Relaxed point defects in CaMgAl2Sn2N6 (Cm)

Each is one defect in a periodic cell, named by the atoms that it adds and removes. Nearby atoms may have rearranged, and its site needn't be the most stable one. Unless it was free, the lattice is the bulk crystal's, which may come from another functional.

Mg in place of one N atom (Al12Ca6Mg7N35Sn12, charge +4, atomic moments summing to 0.6 μB), loosely relaxed in r2SCAN:
72
Lattice="0 -10.195 0 -8.8741 -5.0975 -0.0339 -0.0036 0 -10.6259" pbc="T T T"
Al -6.964 -11.894 -10.583
Al -6.913 -8.572 -10.575
Al -0.987 -8.555 -10.565
Al -3.983 -6.801 -10.57
Ca -6.812 -5.169 -10.611
Ca -0.955 -5.064 -10.583
N -6.998 -11.961 -8.652
N -6.921 -8.51 -8.653
N -4.033 -3.384 -8.746
N -0.991 -1.703 -8.732
N -0.998 -8.429 -8.645
N -3.965 -6.876 -8.648
N -3.978 -10.24 -8.178
N -6.94 -5.147 -8.095
N -1.105 -5.004 -8.12
Sn -5.063 -11.981 -7.985
Mg -1.885 -10.185 -7.969
Sn -2.156 -3.201 -7.98
Mg -7.888 -10.226 -7.887
Sn -5.017 -8.469 -7.854
Sn -8.005 -6.93 -7.89
Sn -2.056 -6.83 -7.878
Mg -4.819 -5.122 -7.883
Sn -7.994 -13.585 -7.811
N -5.201 -12.352 -5.947
N -1.441 -10.2 -5.932
N -8.165 -7.321 -5.872
N -4.392 -5.153 -5.856
N -2.368 -2.765 -5.943
N -5.149 -8.234 -5.794
N -2.031 -7.061 -5.772
N -7.738 -10.357 -5.716
Ca -1.249 -4.699 -5.649
Ca -3.794 -10.404 -5.483
Ca -6.716 -5.36 -5.436
Al -3.92 -6.822 -5.254
Al -4.008 -3.452 -5.298
Al -0.989 -1.663 -5.278
Al -6.63 -11.67 -5.2
Al -6.966 -8.633 -5.249
Al -1.306 -8.63 -5.199
Mg -0.083 -6.511 -4.283
N -7.004 -11.988 -3.393
N -6.924 -8.509 -3.36
N -0.912 -8.323 -3.403
N -3.96 -6.902 -3.36
N -3.984 -3.381 -3.391
N -1.005 -1.765 -3.379
N -3.995 -10.245 -3.003
N -6.933 -5.172 -3.031
N -1.021 -5.165 -3.019
Mg -1.917 -10.233 -2.558
Sn -5.019 -8.49 -2.552
Sn -7.972 -6.903 -2.563
Mg -4.87 -5.142 -2.587
Sn -2.067 -3.359 -2.571
Sn -7.923 -13.678 -2.481
Sn -5.006 -11.986 -2.527
Mg -7.803 -10.125 -2.417
Sn -2.151 -6.844 -2.413
N -1.555 -10.184 -0.558
N -4.515 -5.153 -0.563
N -8.078 -13.311 -0.501
N -5.182 -12.275 -0.517
N -7.527 -10.228 -0.452
N -5.132 -8.202 -0.509
N -8.086 -7.183 -0.534
N -2.201 -3.046 -0.546
N -2.163 -7.148 -0.422
Ca -3.871 -10.231 -0.047
Al -3.986 -3.482 -0.025
Al -0.991 -1.658 -0.014

Mg in place of one Sn atom (Al12Ca6Mg7N36Sn11, charge -1, atomic moments summing to 0.7 μB), loosely relaxed in r2SCAN:
72
Lattice="0 -10.195 0 -8.8741 -5.0975 -0.0339 -0.0036 0 -10.6259" pbc="T T T"
Al -6.939 -11.835 -10.552
Ca -3.881 -10.205 -10.62
Al -6.942 -8.539 -10.583
Al -4.003 -6.753 -10.57
Ca -6.89 -5.042 -10.561
Al -3.986 -3.448 -10.571
Al -1.016 -1.663 -10.562
Al -1.037 -8.535 -10.526
N -6.937 -11.913 -8.678
N -6.943 -8.481 -8.666
N -1.048 -8.469 -8.657
N -3.993 -6.839 -8.655
N -3.98 -3.365 -8.656
N -1.009 -1.755 -8.647
N -1.055 -5.102 -8.151
N -3.975 -10.219 -8.132
N -6.961 -5.091 -8.128
Mg -8.015 -13.501 -7.932
Sn -5.092 -11.98 -7.865
Mg -7.829 -10.237 -7.892
Mg -1.859 -10.174 -7.868
Sn -5.036 -8.448 -7.858
Sn -2.061 -6.912 -7.868
Sn -7.96 -6.836 -7.87
Mg -4.901 -5.109 -7.862
Sn -2.082 -3.329 -7.839
N -8.206 -13.113 -5.852
N -5.163 -12.275 -5.807
N -7.492 -10.223 -5.831
N -1.514 -10.197 -5.799
N -5.177 -8.161 -5.814
N -8.121 -7.174 -5.825
N -2.235 -7.159 -5.808
N -4.546 -5.101 -5.812
N -2.214 -3.025 -5.796
Ca -6.897 -5.046 -5.496
Ca -3.883 -10.224 -5.405
Ca -0.973 -5.105 -5.382
Al -6.915 -11.872 -5.255
Al -6.949 -8.538 -5.265
Al -4.008 -6.765 -5.261
Al -3.983 -3.449 -5.252
Al -1.047 -8.503 -5.242
Al -0.999 -1.685 -5.238
N -6.943 -8.455 -3.351
N -6.928 -11.94 -3.343
N -1.042 -8.45 -3.323
N -4.001 -6.844 -3.342
N -3.976 -3.361 -3.335
N -1.017 -1.752 -3.323
N -6.983 -5.077 -2.972
N -3.998 -10.202 -2.919
N -1.051 -5.109 -2.908
Mg -7.843 -10.199 -2.571
Mg -4.913 -5.096 -2.562
Sn -8.008 -13.523 -2.532
Sn -5.027 -11.958 -2.524
Mg -1.921 -10.197 -2.54
Sn -5.038 -8.451 -2.532
Sn -2.098 -6.857 -2.519
Sn -7.979 -6.838 -2.545
Sn -2.074 -3.348 -2.518
N -8.136 -13.207 -0.515
N -5.148 -12.241 -0.495
N -7.504 -10.185 -0.547
N -1.574 -10.202 -0.511
N -5.155 -8.161 -0.495
N -8.099 -7.128 -0.506
N -2.223 -7.148 -0.492
N -4.572 -5.097 -0.517
N -2.192 -3.062 -0.48
Ca -0.928 -5.134 -0.008

Al in place of one N atom (Al13Ca6Mg6N35Sn12, charge +2), loosely relaxed in r2SCAN:
72
Lattice="0 -10.195 0 -8.8741 -5.0975 -0.0339 -0.0036 0 -10.6259" pbc="T T T"
Al -6.927 -11.823 -10.584
Al -6.91 -8.583 -10.558
Al -4.004 -6.744 -10.57
Al -3.986 -3.453 -10.554
Al -0.507 -10.105 -9.319
N -6.946 -11.917 -8.671
N -6.932 -8.603 -8.662
N -1.187 -8.477 -8.693
N -3.979 -6.863 -8.663
N -3.947 -3.366 -8.638
N -0.911 -1.58 -8.632
N -4.038 -10.238 -8.222
N -1.043 -5.072 -8.214
Sn -7.961 -13.555 -7.925
Sn -5.038 -8.475 -7.862
Sn -5.055 -11.978 -7.84
Mg -7.848 -10.218 -7.833
Sn -7.597 -6.806 -7.777
Sn -2.105 -6.817 -7.821
Mg -4.745 -5.153 -7.821
Sn -2.017 -3.275 -7.84
Mg -2.188 -10.18 -7.482
N -8.125 -13.287 -5.871
N -5.174 -12.27 -5.817
N -7.503 -10.222 -5.802
N -5.162 -8.167 -5.826
N -8.131 -7.177 -5.771
N -2.194 -7.14 -5.795
N -4.559 -5.105 -5.81
N -2.209 -3.005 -5.818
N -1.682 -10.193 -5.592
Ca -0.93 -5.063 -5.37
Al -6.944 -11.887 -5.29
Al -6.937 -8.56 -5.259
Al -4 -6.785 -5.27
Al -3.989 -3.434 -5.274
Ca -4.029 -10.225 -5.18
Al -1.027 -8.526 -5.218
Ca -6.858 -5.124 -5.242
Al -1.012 -1.666 -5.2
N -6.896 -11.954 -3.375
N -3.998 -6.849 -3.36
N -3.97 -3.352 -3.353
N -6.879 -8.474 -3.349
N -1.001 -8.424 -3.302
N -0.995 -1.752 -3.269
N -1.017 -5.078 -2.918
N -6.951 -5.096 -2.8
N -3.947 -10.21 -2.732
Sn -7.973 -13.496 -2.553
Mg -7.803 -10.206 -2.611
Mg -1.86 -10.187 -2.583
Sn -7.948 -6.907 -2.555
Sn -2.086 -6.803 -2.616
Mg -4.845 -5.095 -2.566
Sn -2.078 -3.356 -2.558
Sn -5.023 -11.975 -2.494
Sn -5.01 -8.437 -2.478
N -7.471 -10.198 -0.582
N -2.258 -7.064 -0.584
N -8.145 -13.162 -0.527
N -5.159 -12.274 -0.469
N -5.137 -8.151 -0.457
N -8.077 -7.187 -0.508
N -4.543 -5.09 -0.512
N -2.22 -3.062 -0.507
N -1.365 -10.174 -0.36
Ca -6.792 -5.078 -0.213
Al -1.066 -8.301 -0.091
Ca -0.895 -5.097 -0.071
Ca -3.881 -10.224 -0.024
Al -0.977 -1.829 -0.045

Al in place of one N atom (Al13Ca6Mg6N35Sn12, charge +4), loosely relaxed in r2SCAN:
72
Lattice="0 -10.195 0 -8.8741 -5.0975 -0.0339 -0.0036 0 -10.6259" pbc="T T T"
Al -6.929 -11.985 -10.582
Al -0.999 -8.617 -10.601
Al -6.903 -8.506 -10.618
Al -4.04 -6.82 -10.634
Ca -6.88 -5.13 -10.596
Al -4.024 -3.487 -10.522
Al -1.004 -1.688 -10.54
N -6.913 -12.094 -8.681
Mg -7.733 -10.213 -8.69
N -0.992 -8.57 -8.696
N -6.877 -8.387 -8.695
N -4.077 -6.891 -8.694
N -3.962 -3.451 -8.615
N -0.993 -1.831 -8.628
N -3.991 -10.282 -8.157
Sn -2.16 -7.009 -8.129
N -0.932 -5.256 -8.087
N -6.996 -5.107 -8.045
Sn -5.04 -12.049 -7.867
Mg -1.899 -10.273 -7.928
Sn -5.029 -8.523 -7.846
Sn -7.994 -6.905 -7.83
Mg -4.89 -5.141 -7.847
Sn -2.067 -3.395 -7.797
Sn -8.042 -13.55 -7.684
Al -0.285 -6.103 -6.505
N -1.492 -10.099 -5.884
N -1.933 -6.945 -5.931
N -5.246 -12.326 -5.811
N -7.736 -10.298 -5.808
N -5.083 -8.214 -5.794
N -8.151 -7.272 -5.788
N -4.489 -5.126 -5.836
N -2.276 -2.873 -5.829
Ca -3.826 -10.365 -5.411
Ca -6.751 -5.247 -5.389
Al -6.87 -8.573 -5.287
Al -3.876 -6.735 -5.279
Al -1.02 -1.544 -5.275
Al -1.194 -8.496 -5.19
Al -3.981 -3.471 -5.243
Al -6.806 -11.728 -5.127
Ca -0.67 -4.129 -4.64
N -6.977 -8.584 -3.375
N -0.998 -8.434 -3.358
N -3.905 -6.897 -3.387
N -1.021 -1.864 -3.373
N -6.959 -11.955 -3.304
N -3.987 -3.407 -3.335
N -3.987 -10.272 -2.971
N -6.957 -5.164 -2.995
Sn -7.971 -13.622 -2.551
Mg -1.911 -10.241 -2.556
Sn -5.002 -8.502 -2.623
Sn -7.98 -6.907 -2.553
Mg -4.881 -5.159 -2.558
N -1.051 -5.063 -2.573
Sn -5.019 -12.008 -2.516
Sn -2.058 -6.861 -2.458
Mg -7.819 -10.263 -2.312
Sn -2.187 -3.299 -2.341
N -8.116 -13.297 -0.557
N -5.16 -8.208 -0.599
N -5.161 -12.286 -0.493
N -1.56 -10.257 -0.545
N -8.116 -7.19 -0.535
N -4.548 -5.136 -0.52
N -2.221 -7.223 -0.421
N -2.251 -3.025 -0.354
N -7.547 -10.243 -0.238
Ca -1.066 -5.107 -0.075
Ca -3.875 -10.249 -0.049

Al in place of one N atom (Al13Ca6Mg6N35Sn12, charge +6), loosely relaxed in r2SCAN:
72
Lattice="0 -10.195 0 -8.8741 -5.0975 -0.0339 -0.0036 0 -10.6259" pbc="T T T"
Ca -3.86 -10.289 -10.576
Al -3.949 -6.831 -10.571
Al -1.005 -1.671 -10.57
Al -4.013 -3.465 -10.488
Mg -7.858 -9.965 -8.958
N -6.834 -8.292 -8.758
Sn -8.059 -13.744 -8.659
N -1.19 -8.601 -8.739
N -3.947 -6.908 -8.611
N -4.031 -3.397 -8.578
N -0.994 -1.772 -8.643
N -7.227 -11.872 -8.343
N -4.065 -10.328 -8.064
N -6.933 -5.105 -8.139
N -0.882 -5.136 -8.125
Sn -2.042 -6.932 -7.922
Mg -4.839 -5.16 -7.863
Sn -5.162 -12.048 -7.755
Mg -1.947 -10.288 -7.832
Sn -5.025 -8.514 -7.835
Sn -7.994 -6.885 -7.832
Sn -2.089 -3.325 -7.825
Al -8.501 -11.223 -6.928
N -1.046 -7.04 -6.074
N -1.487 -10.153 -5.809
N -5.163 -8.285 -5.787
N -8.098 -7.166 -5.798
N -4.511 -5.154 -5.809
N -2.325 -2.902 -5.825
N -5.372 -12.426 -5.719
N -7.643 -10.269 -5.658
Ca -6.883 -4.995 -5.457
Ca -3.824 -10.39 -5.376
Al -6.971 -8.561 -5.224
Al -4.024 -3.471 -5.194
Al -1.007 -1.657 -5.235
Al -1.12 -8.573 -5.115
Al -4.352 -6.785 -5.131
Ca -1.155 -4.823 -5.004
Al -6.711 -11.584 -4.85
N -3.927 -6.932 -3.359
N -1.024 -1.794 -3.357
N -6.922 -8.529 -3.325
N -0.951 -8.455 -3.279
N -3.983 -3.401 -3.296
N -6.974 -11.954 -3.08
N -4.015 -10.301 -2.955
N -6.913 -5.137 -2.929
N -1.086 -5.068 -2.676
Mg -1.934 -10.255 -2.569
Sn -7.993 -6.894 -2.608
Sn -4.995 -8.54 -2.547
Sn -2.062 -6.869 -2.491
Mg -4.817 -5.148 -2.524
Sn -7.964 -13.659 -2.409
Sn -4.983 -12.027 -2.404
Mg -7.898 -10.157 -2.398
Sn -2.118 -3.272 -2.415
N -1.587 -10.259 -0.587
N -8.13 -7.186 -0.586
N -5.111 -8.187 -0.535
N -2.197 -7.204 -0.495
N -4.428 -5.145 -0.483
N -5.211 -12.28 -0.372
N -2.276 -2.979 -0.406
N -8.097 -13.358 -0.282
N -7.59 -10.176 -0.322
Al -6.874 -8.445 -0.061
Ca -6.692 -5.354 -0.131
Ca -1.204 -5.083 -0.12
Al -6.962 -11.859 -0.035
Al -1.152 -8.627 -0.006

Al in place of one N atom (Al13Ca6Mg6N35Sn12, charge -2), loosely relaxed in r2SCAN:
72
Lattice="0 -10.195 0 -8.8741 -5.0975 -0.0339 -0.0036 0 -10.6259" pbc="T T T"
Al -6.973 -11.849 -10.572
Ca -3.89 -10.187 -10.591
Al -6.977 -8.528 -10.568
Al -0.999 -8.542 -10.562
Al -4.008 -6.696 -10.558
Al -3.999 -3.479 -10.563
Al -1.003 -1.648 -10.566
N -6.992 -11.837 -8.665
N -7.003 -8.571 -8.662
N -1.027 -8.455 -8.655
N -1.06 -1.745 -8.663
N -3.935 -6.81 -8.626
Al -6.511 -5.153 -8.552
N -3.92 -3.346 -8.641
N -4.024 -10.178 -8.143
N -1.068 -5.098 -8.141
Sn -5.087 -11.98 -7.877
Sn -5.102 -8.377 -7.871
Sn -7.977 -13.548 -7.838
Mg -7.863 -10.205 -7.818
Mg -1.894 -10.188 -7.841
Sn -8.03 -6.887 -7.815
Sn -2.037 -6.915 -7.846
Sn -2.04 -3.291 -7.838
Mg -4.389 -5.07 -7.497
N -5.188 -12.253 -5.822
N -7.521 -10.203 -5.8
N -1.623 -10.198 -5.787
N -5.2 -8.123 -5.814
N -2.237 -7.17 -5.809
N -2.246 -3.024 -5.808
N -8.192 -13.173 -5.74
N -8.219 -7.254 -5.728
Ca -6.871 -5.125 -5.488
N -4.442 -5.094 -5.475
Ca -3.948 -10.189 -5.393
Al -6.958 -11.853 -5.265
Al -6.964 -8.555 -5.257
Ca -0.982 -5.101 -5.341
Al -1.065 -8.535 -5.238
Al -3.974 -6.833 -5.184
Al -3.979 -3.355 -5.18
Al -1.079 -1.666 -5.228
N -6.926 -11.906 -3.356
N -6.928 -8.485 -3.351
N -1.101 -8.452 -3.326
N -3.975 -6.949 -3.308
N -3.976 -3.24 -3.307
N -1.104 -1.739 -3.32
N -7.003 -5.102 -3.029
N -4.03 -10.191 -2.852
N -1.076 -5.098 -2.862
Mg -4.823 -5.093 -2.832
Sn -8.04 -13.499 -2.677
Sn -8.043 -6.893 -2.668
Mg -7.859 -10.194 -2.57
Sn -5.067 -11.925 -2.46
Mg -1.96 -10.191 -2.525
Sn -5.069 -8.457 -2.458
Sn -2.107 -6.857 -2.456
Sn -2.108 -3.338 -2.46
N -4.436 -5.087 -0.734
N -8.154 -13.18 -0.637
N -7.488 -10.189 -0.564
N -8.153 -7.194 -0.631
Ca -6.857 -5.087 -0.57
N -1.585 -10.191 -0.505
N -5.17 -12.251 -0.435
N -5.175 -8.119 -0.433
N -2.211 -7.152 -0.435
N -2.208 -3.034 -0.444
Ca -0.923 -5.101 -0.005

Al in place of one N atom (Al13Ca6Mg6N35Sn12, charge +3, atomic moments summing to 0.7 μB), loosely relaxed in r2SCAN:
72
Lattice="0 -10.195 0 -8.8741 -5.0975 -0.0339 -0.0036 0 -10.6259" pbc="T T T"
Al -6.925 -11.834 -10.58
Al -6.916 -8.569 -10.572
Al -3.994 -6.749 -10.572
Al -3.987 -3.447 -10.566
Al -0.518 -10.147 -9.341
N -6.943 -11.924 -8.665
N -6.935 -8.531 -8.662
N -1.094 -8.515 -8.671
N -3.959 -6.865 -8.662
N -3.945 -3.342 -8.651
N -0.958 -1.607 -8.639
N -4.049 -10.213 -8.233
N -1.041 -5.085 -8.218
Sn -7.929 -13.54 -7.86
Sn -5.045 -11.96 -7.835
Mg -7.846 -10.208 -7.848
Sn -5.035 -8.454 -7.846
Sn -7.776 -6.848 -7.787
Sn -2.08 -6.841 -7.821
Mg -4.667 -5.118 -7.84
Sn -2.04 -3.305 -7.831
Mg -2.202 -10.184 -7.481
N -8.125 -13.276 -5.832
N -5.172 -12.26 -5.817
N -7.497 -10.207 -5.821
N -5.168 -8.149 -5.821
N -2.192 -7.15 -5.801
N -8.128 -7.149 -5.777
N -4.564 -5.101 -5.834
N -2.202 -3.019 -5.814
N -1.685 -10.193 -5.596
Ca -0.922 -5.084 -5.356
Al -6.936 -11.866 -5.276
Al -6.93 -8.554 -5.258
Al -3.995 -6.777 -5.274
Al -3.991 -3.429 -5.276
Ca -4.031 -10.21 -5.176
Al -1.034 -8.531 -5.2
Ca -6.84 -5.112 -5.224
Al -1.031 -1.661 -5.192
N -6.897 -11.94 -3.365
N -3.989 -6.844 -3.364
N -3.976 -3.354 -3.362
N -6.888 -8.471 -3.35
N -0.997 -8.43 -3.287
N -0.995 -1.757 -3.273
N -1.015 -5.089 -2.907
N -6.942 -5.099 -2.801
N -3.954 -10.204 -2.735
Sn -7.963 -13.496 -2.554
Mg -7.805 -10.201 -2.587
Mg -1.87 -10.191 -2.592
Sn -7.952 -6.902 -2.557
Sn -2.085 -6.811 -2.602
Mg -4.831 -5.096 -2.566
Sn -2.082 -3.367 -2.573
Sn -5.018 -11.974 -2.494
Sn -5.011 -8.429 -2.485
N -2.247 -7.086 -0.566
N -8.123 -13.197 -0.512
N -5.161 -12.272 -0.471
N -7.479 -10.199 -0.549
N -5.15 -8.134 -0.465
N -8.089 -7.179 -0.507
N -4.524 -5.095 -0.508
N -2.229 -3.075 -0.528
N -1.38 -10.186 -0.361
Ca -6.767 -5.092 -0.268
Al -1.045 -8.322 -0.1
Ca -0.913 -5.1 -0.073
Al -0.999 -1.842 -0.08
Ca -3.898 -10.213 -0.038

Al in place of one N atom (Al13Ca6Mg6N35Sn12, charge +1, atomic moments summing to 0.5 μB), loosely relaxed in r2SCAN:
72
Lattice="0 -10.195 0 -8.8741 -5.0975 -0.0339 -0.0036 0 -10.6259" pbc="T T T"
Al -6.922 -11.815 -10.576
Ca -3.871 -10.206 -10.634
Al -6.915 -8.597 -10.574
Al -4.001 -6.741 -10.558
Al -3.994 -3.459 -10.551
Al -0.435 -10.169 -9.31
N -6.945 -11.843 -8.674
N -6.935 -8.618 -8.682
N -1.084 -8.523 -8.666
N -3.974 -6.849 -8.651
N -1.007 -1.634 -8.651
N -3.96 -3.365 -8.639
N -4.03 -10.21 -8.205
N -1.051 -5.093 -8.202
Sn -7.782 -13.587 -7.862
Sn -5.058 -11.958 -7.852
Sn -5.054 -8.455 -7.861
Sn -7.627 -6.792 -7.869
Mg -7.855 -10.207 -7.819
Sn -2.077 -6.868 -7.831
Mg -4.806 -5.125 -7.809
Sn -2.044 -3.3 -7.832
Mg -2.163 -10.181 -7.505
N -8.151 -13.224 -5.809
N -5.176 -12.25 -5.819
N -7.511 -10.194 -5.788
N -5.165 -8.156 -5.823
N -2.212 -7.155 -5.799
N -8.128 -7.144 -5.823
N -4.554 -5.097 -5.789
N -2.21 -3.017 -5.806
N -1.678 -10.189 -5.602
Ca -0.943 -5.097 -5.377
Al -6.951 -11.861 -5.274
Al -6.946 -8.525 -5.278
Al -4.001 -6.776 -5.269
Ca -6.872 -5.093 -5.285
Al -3.995 -3.422 -5.269
Ca -4.02 -10.208 -5.201
Al -1.029 -8.517 -5.209
Al -1.009 -1.664 -5.224
N -6.886 -11.939 -3.363
N -6.884 -8.458 -3.365
N -3.993 -6.848 -3.35
N -1.011 -8.433 -3.284
N -3.982 -3.344 -3.348
N -1.001 -1.758 -3.29
N -1.027 -5.093 -2.921
N -6.961 -5.097 -2.817
N -3.947 -10.201 -2.744
Sn -7.969 -13.49 -2.559
Mg -7.809 -10.196 -2.629
Mg -1.861 -10.195 -2.574
Sn -7.959 -6.902 -2.562
Sn -2.088 -6.817 -2.584
Mg -4.861 -5.094 -2.571
Sn -2.081 -3.365 -2.572
Sn -5.021 -11.961 -2.481
Sn -5.018 -8.435 -2.485
N -7.47 -10.204 -0.612
N -8.124 -13.166 -0.532
N -5.144 -12.257 -0.457
N -5.141 -8.145 -0.462
N -8.106 -7.229 -0.535
N -2.242 -7.088 -0.545
N -4.546 -5.096 -0.519
N -2.232 -3.088 -0.526
N -1.372 -10.191 -0.357
Ca -6.812 -5.107 -0.169
Al -1.033 -8.333 -0.055
Ca -0.883 -5.102 -0.061
Al -1.004 -1.848 -0.046

Al in place of one N atom (Al13Ca6Mg6N35Sn12, charge +5, atomic moments summing to 0.4 μB), loosely relaxed in r2SCAN:
72
Lattice="0 -10.195 0 -8.8741 -5.0975 -0.0339 -0.0036 0 -10.6259" pbc="T T T"
Al -6.965 -11.876 -10.59
Ca -3.855 -10.271 -10.6
Al -1.132 -8.621 -10.62
Al -3.962 -6.824 -10.586
Al -1.005 -1.673 -10.568
Al -4.016 -3.457 -10.491
Mg -7.87 -9.973 -8.924
N -6.84 -8.305 -8.754
N -1.195 -8.579 -8.724
N -3.983 -6.895 -8.635
N -4.026 -3.391 -8.58
N -0.996 -1.776 -8.641
Sn -8.069 -13.751 -8.518
N -7.193 -11.871 -8.394
N -6.926 -5.148 -8.179
N -4.055 -10.306 -8.091
N -0.891 -5.159 -8.143
Sn -2.097 -6.918 -7.917
Mg -4.853 -5.148 -7.862
Mg -1.951 -10.282 -7.829
Sn -5.03 -8.509 -7.839
Sn -7.998 -6.902 -7.825
Sn -2.081 -3.34 -7.825
Sn -5.137 -12.028 -7.748
Al -8.542 -11.308 -6.894
N -1.232 -6.964 -6.039
N -1.469 -10.137 -5.814
N -5.16 -8.266 -5.792
N -8.104 -7.198 -5.796
N -4.525 -5.134 -5.812
N -2.301 -2.911 -5.829
N -5.278 -12.355 -5.713
N -7.637 -10.306 -5.683
Ca -6.902 -5.007 -5.444
Ca -3.823 -10.348 -5.347
Al -6.963 -8.595 -5.234
Al -0.966 -8.552 -5.169
Al -4.306 -6.769 -5.152
Al -4.006 -3.458 -5.201
Al -1.007 -1.644 -5.243
Ca -1.1 -4.779 -4.992
Al -6.795 -11.743 -4.928
N -3.938 -6.914 -3.362
N -1.026 -1.794 -3.359
N -6.929 -8.543 -3.332
N -0.945 -8.458 -3.298
N -3.979 -3.392 -3.296
N -6.96 -11.959 -3.105
N -3.996 -10.281 -2.917
N -6.92 -5.143 -2.912
N -1.08 -5.072 -2.667
Mg -1.916 -10.239 -2.568
Sn -5.001 -8.524 -2.554
Sn -7.994 -6.902 -2.607
Sn -2.058 -6.882 -2.514
Mg -4.827 -5.139 -2.527
Sn -7.964 -13.645 -2.409
Sn -4.992 -12.013 -2.416
Mg -7.881 -10.184 -2.394
Sn -2.118 -3.275 -2.411
N -1.574 -10.256 -0.576
N -8.134 -7.195 -0.586
N -5.128 -8.179 -0.543
N -2.21 -7.219 -0.509
N -4.439 -5.135 -0.489
N -5.209 -12.27 -0.377
N -2.27 -2.987 -0.401
N -8.094 -13.365 -0.273
N -7.59 -10.19 -0.307
Al -6.884 -8.457 -0.054
Ca -6.718 -5.333 -0.12
Ca -1.198 -5.103 -0.126

Al in place of one N atom (Al13Ca6Mg6N35Sn12, charge -1, atomic moments summing to 0.4 μB), loosely relaxed in r2SCAN:
72
Lattice="0 -10.195 0 -8.8741 -5.0975 -0.0339 -0.0036 0 -10.6259" pbc="T T T"
Al -6.969 -11.842 -10.575
Ca -3.889 -10.194 -10.607
Al -6.97 -8.536 -10.573
Al -1.003 -8.54 -10.565
Al -3.989 -6.717 -10.57
Al -3.984 -3.465 -10.573
Al -1.004 -1.647 -10.565
N -6.991 -11.83 -8.666
N -6.992 -8.564 -8.665
N -1.024 -8.449 -8.656
N -3.923 -3.329 -8.654
N -1.042 -1.745 -8.657
N -3.935 -6.846 -8.647
Al -6.573 -5.141 -8.51
N -4.01 -10.187 -8.148
N -1.075 -5.098 -8.139
Sn -5.083 -11.968 -7.881
Sn -5.088 -8.406 -7.876
Sn -8.012 -13.479 -7.805
Mg -7.861 -10.196 -7.823
Mg -1.89 -10.188 -7.84
Sn -8.037 -6.935 -7.785
Sn -2.047 -6.914 -7.84
Sn -2.048 -3.285 -7.833
Mg -4.355 -5.083 -7.614
N -5.2 -12.255 -5.833
N -7.523 -10.199 -5.803
N -1.611 -10.194 -5.785
N -5.206 -8.125 -5.827
N -2.243 -7.164 -5.805
N -2.25 -3.025 -5.801
N -8.2 -13.157 -5.742
N -8.221 -7.258 -5.727
N -4.5 -5.094 -5.595
Ca -3.943 -10.195 -5.381
Ca -6.913 -5.118 -5.437
Al -6.958 -11.842 -5.257
Ca -0.975 -5.098 -5.333
Al -6.961 -8.558 -5.25
Al -1.074 -8.529 -5.225
Al -3.994 -6.816 -5.214
Al -3.999 -3.373 -5.211
Al -1.083 -1.665 -5.215
N -6.931 -11.915 -3.352
N -6.928 -8.477 -3.346
N -1.087 -8.451 -3.319
N -3.981 -6.923 -3.33
N -3.98 -3.269 -3.329
N -1.093 -1.74 -3.309
N -6.998 -5.102 -2.979
N -4.026 -10.195 -2.855
N -1.073 -5.099 -2.866
Mg -4.824 -5.095 -2.782
Sn -8.041 -13.494 -2.637
Mg -7.857 -10.194 -2.574
Sn -8.043 -6.9 -2.633
Sn -5.061 -11.935 -2.476
Mg -1.953 -10.19 -2.52
Sn -5.059 -8.453 -2.473
Sn -2.106 -6.853 -2.477
Sn -2.107 -3.343 -2.475
N -4.435 -5.091 -0.7
N -8.13 -13.212 -0.59
N -7.496 -10.189 -0.566
N -8.128 -7.161 -0.585
N -1.58 -10.19 -0.497
N -2.203 -7.157 -0.455
Ca -6.805 -5.091 -0.538
N -2.199 -3.03 -0.455
N -5.174 -12.259 -0.449
N -5.175 -8.118 -0.446
Ca -0.933 -5.102 -0.011

Al in place of one Ca atom (Al13Ca5Mg6N36Sn12, charge +1), loosely relaxed in r2SCAN:
72
Lattice="0 -10.195 0 -8.8741 -5.0975 -0.0339 -0.0036 0 -10.6259" pbc="T T T"
Al -6.91 -11.874 -10.581
Al -1.028 -8.572 -10.553
Al -6.907 -8.513 -10.579
Al -4.062 -6.77 -10.559
Ca -0.955 -5.098 -10.614
Al -4.062 -3.422 -10.561
Al -1.025 -1.619 -10.556
Al -6.882 -5.096 -10.545
N -6.93 -11.925 -8.674
N -6.929 -8.465 -8.673
N -1.03 -8.445 -8.655
N -3.982 -6.856 -8.66
N -3.984 -3.339 -8.662
N -1.027 -1.748 -8.655
N -6.997 -5.095 -8.561
N -4.002 -10.195 -8.172
N -1.053 -5.095 -8.161
Mg -4.893 -5.096 -7.951
Sn -7.994 -13.527 -7.914
Mg -7.835 -10.193 -7.861
Sn -7.987 -6.858 -7.915
Sn -5.037 -11.952 -7.82
Mg -1.917 -10.193 -7.839
Sn -5.038 -8.437 -7.82
Sn -2.087 -6.861 -7.821
Sn -2.091 -3.331 -7.821
N -8.1 -13.259 -5.874
N -8.099 -7.125 -5.876
N -4.545 -5.096 -5.897
N -5.162 -12.254 -5.788
N -7.491 -10.192 -5.818
N -1.566 -10.193 -5.803
N -5.163 -8.13 -5.787
N -2.202 -7.159 -5.783
N -2.203 -3.029 -5.783
Ca -3.887 -10.199 -5.37
Ca -6.843 -5.101 -5.38
Ca -0.941 -5.101 -5.354
Al -6.942 -11.862 -5.271
Al -6.943 -8.523 -5.269
Al -1.002 -8.539 -5.252
Al -3.985 -6.737 -5.263
Al -3.986 -3.456 -5.263
Al -1 -1.652 -5.252
N -6.951 -11.955 -3.335
N -6.949 -8.431 -3.334
N -0.985 -8.446 -3.315
N -3.989 -6.798 -3.322
N -3.987 -3.396 -3.323
N -0.985 -1.746 -3.314
N -6.953 -5.098 -3.031
N -3.994 -10.199 -2.927
N -1.037 -5.096 -2.893
Sn -5.023 -11.951 -2.566
Mg -7.84 -10.191 -2.58
Mg -1.92 -10.192 -2.565
Sn -5.021 -8.442 -2.565
Sn -7.954 -13.582 -2.529
Sn -7.954 -6.805 -2.527
Sn -2.066 -6.85 -2.543
Mg -4.954 -5.094 -2.501
Sn -2.066 -3.34 -2.543
N -5.147 -12.208 -0.528
N -7.529 -10.192 -0.515
N -1.62 -10.193 -0.525
N -5.146 -8.178 -0.527
N -2.207 -7.103 -0.486
N -2.211 -3.075 -0.487
N -7.943 -13.534 -0.417
N -7.935 -6.846 -0.414
N -4.94 -5.096 -0.358
Ca -3.906 -10.201 -0.031
